Relaxed surfaces of AlSb (F-43m)

Miller indices refer to the conventional cell with roughly a = 6.1 Å. A slab's termination, or an adsorbate's site, needn't be the most stable one. Unless it was free, the lattice is the bulk crystal's, which may come from another functional.

A (110) slab (7 Al and 7 Sb atoms), relaxed in r2SCAN+rVV10:
14
Lattice="4.3033 0 0 0 6.0858 0 0 0 27.19" pbc="T T F"
Sb 2.152 1.651 6.735
Al 0 0.376 7.539
Al 2.152 2.902 9.106
Sb 0 4.457 9.238
Sb 2.152 1.458 11.374
Al 0 5.991 11.422
Al 2.152 2.937 13.595
Sb 0 4.478 13.595
Sb 2.152 1.458 15.816
Al 0 5.991 15.768
Sb 0 4.457 17.952
Al 2.152 2.902 18.084
Al 0 0.376 19.651
Sb 2.152 1.651 20.455

A (110) slab (10 Al and 10 Sb atoms), relaxed in r2SCAN+rVV10 with the first 4 atoms held:
20
Lattice="4.3033 0 0 0 6.0858 0 0 0 33.645" pbc="T T F"
Al 0 0 15.747
Sb 2.152 1.521 15.747
Al 2.152 3.043 17.898
Sb 0 4.564 17.898
Sb 2.152 1.731 6.681
Al 0 0.458 7.493
Al 2.152 2.983 9.054
Sb 0 4.539 9.197
Sb 2.152 1.538 11.322
Al 0 6.07 11.386
Al 2.152 3.019 13.538
Sb 0 4.564 13.569
Sb 2.152 1.521 20.076
Al 0 6.062 20.107
Al 2.152 3.027 22.259
Sb 0 4.581 22.323
Sb 2.152 1.496 24.448
Al 0 6.026 24.591
Al 2.152 3.501 26.152
Sb 0 4.774 26.964
